Relaxed structures from a DFT study of Rh(cod)Cp adsorbed on Rh(211)

They can include metastable forms and reference structures, such as a clean host or a free molecule. Learned potentials proposed many of the starting structures, and made any amorphous part.

A slab (C13H17Rh121), relaxed in rev-vdW-DF2 with the first 60 atoms held:
151
Lattice="13.4753 0 0 -2.6951 13.2031 0 0 0 27.5" pbc="T T F"
Rh 6.738 0 6
Rh -0.27 1.32 6
Rh 6.199 2.641 6
Rh -0.808 3.961 6
Rh 5.66 5.281 6
Rh -1.347 6.601 6
Rh 5.121 7.922 6
Rh -1.887 9.242 6
Rh 4.582 10.562 6
Rh -2.426 11.883 6
Rh 2.156 0.44 6.778
Rh 8.624 1.76 6.778
Rh 1.617 3.081 6.778
Rh 8.085 4.401 6.778
Rh 1.078 5.721 6.778
Rh 7.546 7.042 6.778
Rh 0.539 8.362 6.778
Rh 7.007 9.682 6.778
Rh 0 11.002 6.778
Rh 6.468 12.323 6.778
Rh 11.05 0.88 7.556
Rh 4.043 2.2 7.556
Rh 10.511 3.521 7.556
Rh 3.504 4.841 7.556
Rh 9.972 6.161 7.556
Rh 2.965 7.482 7.556
Rh 9.433 8.802 7.556
Rh 2.426 10.122 7.556
Rh 8.894 11.443 7.556
Rh 1.887 12.763 7.556
Rh 0 0 8.334
Rh 6.468 1.32 8.334
Rh -0.539 2.641 8.334
Rh 5.929 3.961 8.334
Rh -1.078 5.281 8.334
Rh 5.39 6.601 8.334
Rh -1.617 7.922 8.334
Rh 4.851 9.242 8.334
Rh -2.156 10.562 8.334
Rh 4.312 11.883 8.334
Rh 8.894 0.44 9.112
Rh 1.887 1.76 9.112
Rh 8.355 3.081 9.112
Rh 1.347 4.401 9.112
Rh 7.816 5.721 9.112
Rh 0.808 7.042 9.112
Rh 7.277 8.362 9.112
Rh 0.27 9.682 9.112
Rh 6.738 11.002 9.112
Rh -0.269 12.323 9.112
Rh 4.312 0.88 9.89
Rh 10.78 2.2 9.89
Rh 3.773 3.521 9.89
Rh 10.241 4.841 9.89
Rh 3.234 6.161 9.89
Rh 9.702 7.482 9.89
Rh 2.695 8.802 9.89
Rh 9.163 10.122 9.89
Rh 2.156 11.443 9.89
Rh 8.624 12.763 9.89
Rh 13.184 1.321 10.641
Rh 6.18 2.639 10.648
Rh 5.113 7.923 10.649
Rh 4.572 10.556 10.646
Rh 11.026 11.882 10.645
Rh 4.026 13.197 10.648
Rh 12.643 3.965 10.665
Rh 5.64 5.282 10.654
Rh 12.108 6.589 10.662
Rh 11.564 9.233 10.662
Rh 2.126 0.429 11.39
Rh 8.592 1.753 11.389
Rh 1.582 3.079 11.387
Rh 8.054 4.401 11.399
Rh 1.034 5.722 11.414
Rh 7.522 7.041 11.405
Rh 0.5 8.349 11.413
Rh 6.985 9.668 11.405
Rh -0.038 10.984 11.401
Rh 6.436 12.309 11.394
Rh 11.046 0.865 12.174
Rh 4.041 2.203 12.169
Rh 10.511 3.514 12.17
Rh 3.494 4.847 12.173
Rh 9.973 6.188 12.198
Rh 2.943 7.483 12.175
Rh 9.436 8.794 12.204
Rh 2.418 10.114 12.168
Rh 8.887 11.425 12.188
Rh 1.884 12.758 12.167
Rh 0 0.004 13.005
Rh 6.453 1.313 13.025
Rh 12.938 2.622 13.014
Rh 5.918 3.958 13.023
Rh 5.387 6.619 13.038
Rh 4.844 9.243 13.039
Rh 11.312 10.589 13.029
Rh 4.296 11.883 13.031
Rh -1.62 7.951 13.053
Rh -1.068 5.257 13.2
Rh 8.854 0.432 13.681
Rh 1.883 1.757 13.69
Rh 8.308 3.058 13.686
Rh 1.381 4.377 13.692
Rh 7.765 5.729 13.701
Rh 7.283 8.359 13.717
Rh 0.252 9.684 13.748
Rh 6.701 10.996 13.686
Rh -0.264 12.339 13.687
Rh 0.771 7.068 13.798
Rh 4.267 0.875 14.409
Rh 10.696 2.159 14.393
Rh 3.74 3.504 14.414
Rh 10.105 4.779 14.381
Rh 3.214 6.157 14.411
Rh 2.66 8.806 14.419
Rh 2.112 11.436 14.407
Rh 8.532 12.776 14.404
Rh 9.745 7.408 14.537
Rh 9.098 10.179 14.493
C -0.677 5.267 15.377
Rh 11.479 9.3 15.402
H -0.003 4.418 15.594
H -0.708 11.711 15.641
C -0.176 6.634 15.659
H 10.734 12.839 15.68
C 11.415 5.159 15.899
C 10.97 6.523 16.22
H 0.761 6.701 16.236
C -1.319 7.413 16.241
C -1.482 11.271 16.31
H 11.17 4.33 16.586
C 9.072 10.454 16.586
C 10.907 12.266 16.615
H 7.983 10.309 16.718
H 9.237 8.373 16.783
C 9.861 9.266 16.944
H 8.792 12.567 16.919
H 10.219 6.621 17.01
H 0.056 9.974 17.016
C -0.996 10.252 17.14
C 9.544 11.778 17.139
H -1.072 7.807 17.234
H -2.149 13.008 17.325
H 9.561 11.704 18.246
C 10.524 9.164 18.322
H 10.727 8.1 18.518
C -1.645 9.958 18.477
H -1.832 10.918 18.988
H -0.944 9.405 19.12
H 9.784 9.469 19.086

A slab (C13H17Rh121), relaxed in rev-vdW-DF2 with the first 60 atoms held:
151
Lattice="13.4753 0 0 -2.6951 13.2031 0 0 0 27.5" pbc="T T F"
Rh 6.738 0 6
Rh -0.27 1.32 6
Rh 6.199 2.641 6
Rh -0.808 3.961 6
Rh 5.66 5.281 6
Rh -1.347 6.601 6
Rh 5.121 7.922 6
Rh -1.887 9.242 6
Rh 4.582 10.562 6
Rh -2.426 11.883 6
Rh 2.156 0.44 6.778
Rh 8.624 1.76 6.778
Rh 1.617 3.081 6.778
Rh 8.085 4.401 6.778
Rh 1.078 5.721 6.778
Rh 7.546 7.042 6.778
Rh 0.539 8.362 6.778
Rh 7.007 9.682 6.778
Rh 0 11.002 6.778
Rh 6.468 12.323 6.778
Rh 11.05 0.88 7.556
Rh 4.043 2.2 7.556
Rh 10.511 3.521 7.556
Rh 3.504 4.841 7.556
Rh 9.972 6.161 7.556
Rh 2.965 7.482 7.556
Rh 9.433 8.802 7.556
Rh 2.426 10.122 7.556
Rh 8.894 11.443 7.556
Rh 1.887 12.763 7.556
Rh 0 0 8.334
Rh 6.468 1.32 8.334
Rh -0.539 2.641 8.334
Rh 5.929 3.961 8.334
Rh -1.078 5.281 8.334
Rh 5.39 6.601 8.334
Rh -1.617 7.922 8.334
Rh 4.851 9.242 8.334
Rh -2.156 10.562 8.334
Rh 4.312 11.883 8.334
Rh 8.894 0.44 9.112
Rh 1.887 1.76 9.112
Rh 8.355 3.081 9.112
Rh 1.347 4.401 9.112
Rh 7.816 5.721 9.112
Rh 0.808 7.042 9.112
Rh 7.277 8.362 9.112
Rh 0.27 9.682 9.112
Rh 6.738 11.002 9.112
Rh -0.269 12.323 9.112
Rh 4.312 0.88 9.89
Rh 10.78 2.2 9.89
Rh 3.773 3.521 9.89
Rh 10.241 4.841 9.89
Rh 3.234 6.161 9.89
Rh 9.702 7.482 9.89
Rh 2.695 8.802 9.89
Rh 9.163 10.122 9.89
Rh 2.156 11.443 9.89
Rh 8.624 12.763 9.89
Rh 13.188 1.321 10.649
Rh 11.571 9.235 10.65
Rh 11.034 11.881 10.646
Rh 4.016 13.198 10.649
Rh 6.169 2.639 10.657
Rh 12.65 3.96 10.651
Rh 5.634 5.278 10.655
Rh 12.112 6.597 10.652
Rh 5.097 7.915 10.654
Rh 4.555 10.553 10.656
Rh 2.133 0.438 11.399
Rh 8.593 1.757 11.384
Rh 1.592 3.065 11.403
Rh 8.051 4.395 11.392
Rh 1.05 5.715 11.396
Rh 7.511 7.032 11.392
Rh 0.509 8.367 11.405
Rh 6.971 9.673 11.39
Rh -0.022 10.996 11.401
Rh 6.439 12.315 11.384
Rh 11.058 0.881 12.169
Rh 4.042 2.177 12.22
Rh 10.516 3.521 12.175
Rh 3.502 4.83 12.184
Rh 9.972 6.164 12.176
Rh 2.958 7.492 12.184
Rh 9.431 8.803 12.174
Rh 2.414 10.146 12.222
Rh 8.895 11.442 12.172
Rh 1.878 12.764 12.219
Rh 0.001 0.005 13.015
Rh 6.481 1.326 12.992
Rh 12.929 2.65 13.032
Rh 5.932 3.964 13.044
Rh -1.077 5.284 13.039
Rh 5.387 6.603 13.036
Rh 11.849 7.915 13.034
Rh 4.852 9.245 13.043
Rh -2.155 10.562 13.006
Rh 4.327 11.888 12.989
Rh 8.907 0.446 13.671
Rh 1.874 1.758 13.702
Rh 8.355 3.086 13.688
Rh 1.333 4.4 13.698
Rh 7.803 5.718 13.693
Rh 0.793 7.039 13.698
Rh 7.261 8.358 13.689
Rh 0.258 9.681 13.708
Rh 6.733 10.999 13.683
Rh -0.31 12.314 13.691
Rh 10.728 2.192 14.413
Rh 3.703 3.524 14.425
Rh 10.186 4.833 14.413
Rh 3.174 6.149 14.414
Rh 9.639 7.467 14.411
Rh 2.634 8.77 14.425
Rh 9.1 10.097 14.417
Rh 8.563 12.758 14.41
Rh 4.304 0.908 14.587
Rh 2.169 11.42 14.567
H 6.877 1.354 15.554
H 10.736 10.741 15.618
H 4.665 11.955 15.599
C 6.108 0.621 15.816
H 0.823 0.911 15.831
C 3.678 12.368 15.828
H -0.638 9.823 16.182
Rh 0.209 12.422 16.251
H 9.794 12.719 16.284
C 1.006 0.207 16.658
C 5.051 0.88 16.742
C 11.02 10.978 16.679
C -0.985 10.677 16.785
C 2.77 11.773 16.764
C 10.656 12.444 16.944
H 4.84 1.859 17.173
H 2.911 10.789 17.21
H 10.438 10.29 17.321
C 1.971 12.826 17.381
H 2.415 1.58 17.488
C 1.942 0.602 17.633
C -0.209 11.05 17.9
H 10.291 12.589 17.975
H 0.71 10.481 18.068
H 1.713 12.785 18.439
C 1.95 0.076 19.049
C -0.803 11.736 19.123
H -1.845 11.402 19.249
H 2.859 0.438 19.553
H 1.109 0.52 19.614
H -0.267 11.395 20.022

A slab (C13H17Rh121), relaxed in rev-vdW-DF2 with the first 60 atoms held:
151
Lattice="13.4753 0 0 -2.6951 13.2031 0 0 0 27.5" pbc="T T F"
Rh 6.738 0 6
Rh -0.27 1.32 6
Rh 6.199 2.641 6
Rh -0.808 3.961 6
Rh 5.66 5.281 6
Rh -1.347 6.601 6
Rh 5.121 7.922 6
Rh -1.887 9.242 6
Rh 4.582 10.562 6
Rh -2.426 11.883 6
Rh 2.156 0.44 6.778
Rh 8.624 1.76 6.778
Rh 1.617 3.081 6.778
Rh 8.085 4.401 6.778
Rh 1.078 5.721 6.778
Rh 7.546 7.042 6.778
Rh 0.539 8.362 6.778
Rh 7.007 9.682 6.778
Rh 0 11.002 6.778
Rh 6.468 12.323 6.778
Rh 11.05 0.88 7.556
Rh 4.043 2.2 7.556
Rh 10.511 3.521 7.556
Rh 3.504 4.841 7.556
Rh 9.972 6.161 7.556
Rh 2.965 7.482 7.556
Rh 9.433 8.802 7.556
Rh 2.426 10.122 7.556
Rh 8.894 11.443 7.556
Rh 1.887 12.763 7.556
Rh 0 0 8.334
Rh 6.468 1.32 8.334
Rh -0.539 2.641 8.334
Rh 5.929 3.961 8.334
Rh -1.078 5.281 8.334
Rh 5.39 6.601 8.334
Rh -1.617 7.922 8.334
Rh 4.851 9.242 8.334
Rh -2.156 10.562 8.334
Rh 4.312 11.883 8.334
Rh 8.894 0.44 9.112
Rh 1.887 1.76 9.112
Rh 8.355 3.081 9.112
Rh 1.347 4.401 9.112
Rh 7.816 5.721 9.112
Rh 0.808 7.042 9.112
Rh 7.277 8.362 9.112
Rh 0.27 9.682 9.112
Rh 6.738 11.002 9.112
Rh -0.269 12.323 9.112
Rh 4.312 0.88 9.89
Rh 10.78 2.2 9.89
Rh 3.773 3.521 9.89
Rh 10.241 4.841 9.89
Rh 3.234 6.161 9.89
Rh 9.702 7.482 9.89
Rh 2.695 8.802 9.89
Rh 9.163 10.122 9.89
Rh 2.156 11.443 9.89
Rh 8.624 12.763 9.89
Rh 13.19 1.317 10.654
Rh 6.176 2.635 10.654
Rh 12.651 3.959 10.653
Rh 5.637 5.273 10.653
Rh 12.113 6.599 10.657
Rh 5.096 7.918 10.652
Rh 11.572 9.24 10.652
Rh 4.556 10.561 10.653
Rh 11.033 11.88 10.654
Rh 4.018 13.199 10.654
Rh 2.126 0.435 11.397
Rh 8.589 1.751 11.392
Rh 1.585 3.079 11.402
Rh 8.049 4.391 11.391
Rh 1.049 5.72 11.426
Rh 7.523 7.036 11.384
Rh 0.514 8.363 11.393
Rh 6.978 9.678 11.388
Rh -0.028 10.987 11.402
Rh 6.435 12.316 11.392
Rh 11.05 0.882 12.175
Rh 4.035 2.212 12.182
Rh 10.507 3.521 12.172
Rh 3.485 4.859 12.211
Rh 9.971 6.16 12.175
Rh 2.955 7.477 12.207
Rh 9.444 8.801 12.175
Rh 2.424 10.101 12.206
Rh 8.897 11.442 12.176
Rh 1.884 12.749 12.18
Rh -0.001 0.003 13.043
Rh 6.462 1.321 13.037
Rh 12.933 2.642 13.028
Rh 5.926 3.965 13.04
Rh 12.391 5.275 13.028
Rh 5.416 6.608 12.985
Rh -1.603 7.923 13.038
Rh 4.862 9.252 13.006
Rh 11.316 10.568 13.037
Rh 4.314 11.886 13.04
Rh 8.878 0.434 13.691
Rh 1.869 1.764 13.695
Rh 8.332 3.073 13.688
Rh 7.801 5.723 13.684
Rh 0.788 7.038 13.746
Rh 7.279 8.367 13.683
Rh 0.258 9.678 13.704
Rh 6.732 11.002 13.691
Rh -0.286 12.322 13.696
Rh 1.336 4.417 13.763
Rh 4.251 0.864 14.411
Rh 10.715 2.18 14.407
Rh 3.724 3.472 14.423
Rh 10.16 4.821 14.406
Rh 9.642 7.473 14.411
Rh 9.107 10.112 14.415
Rh 2.087 11.446 14.414
Rh 8.565 12.751 14.412
Rh 3.28 6.132 14.513
Rh 2.7 8.803 14.497
H 11.974 6.608 15.604
H 5.629 6.952 15.796
H 12.441 3.2 15.931
C 4.585 7.197 15.996
Rh 1.037 5.945 16.092
C 4.088 8.577 16.083
H 4.751 9.446 16.058
H 1.282 3.254 16.511
H 10.797 4.745 16.46
C -1.075 6.187 16.526
C 3.67 6.343 16.686
C 2.786 8.528 16.69
C 12.626 3.674 16.918
C 0.624 3.976 17.011
C 11.739 4.923 17.042
H -0.292 8.12 17.006
H 3.954 5.386 17.123
C 2.531 7.141 17.149
H 2.3 9.38 17.169
C -0.359 7.079 17.344
H 12.352 2.916 17.678
C 1.182 4.788 18.007
H 11.392 5.073 18.078
H 2.251 4.662 18.199
H 2.208 7.038 18.186
C -0.144 6.841 18.82
C 0.382 5.419 19.138
H 0.557 7.596 19.206
H -0.458 4.755 19.394
H -1.092 7.024 19.36
H 1.013 5.463 20.038
